Relaxed surfaces of SbScO4 (Cmmm)

Miller indices refer to the conventional cell with roughly a = 6.6 Å, b = 6.7 Å, c = 3.2 Å. A slab's termination, or an adsorbate's site, needn't be the most stable one. Unless it was free, the lattice is the bulk crystal's, which may come from another functional.

A (010) slab (20 O, 5 Sb and 5 Sc atoms), relaxed in r2SCAN:
30
Lattice="3.1357 0 0 0 6.5978 0 0 0 31.2349" pbc="T T F"
O 1.568 0 7.409
Sb 0 0 8.609
O 0 1.987 8.664
O 0 4.61 8.664
Sc 1.568 3.299 8.882
O 1.568 0 9.991
O 1.568 3.299 10.924
Sc 1.568 0 12.111
O 0 1.362 12.179
Sb 0 3.299 12.223
O 0 5.235 12.179
O 1.568 3.299 13.483
O 1.568 0 14.322
Sb 0 0 15.617
O 0 1.952 15.617
Sc 1.568 3.299 15.617
O 0 4.646 15.617
O 1.568 0 16.913
O 1.568 3.299 17.752
Sb 0 3.299 19.012
Sc 1.568 0 19.124
O 0 1.362 19.056
O 0 5.235 19.056
O 1.568 3.299 20.311
O 1.568 0 21.244
Sc 1.568 3.299 22.353
Sb 0 0 22.626
O 0 1.987 22.571
O 0 4.61 22.571
O 1.568 0 23.826
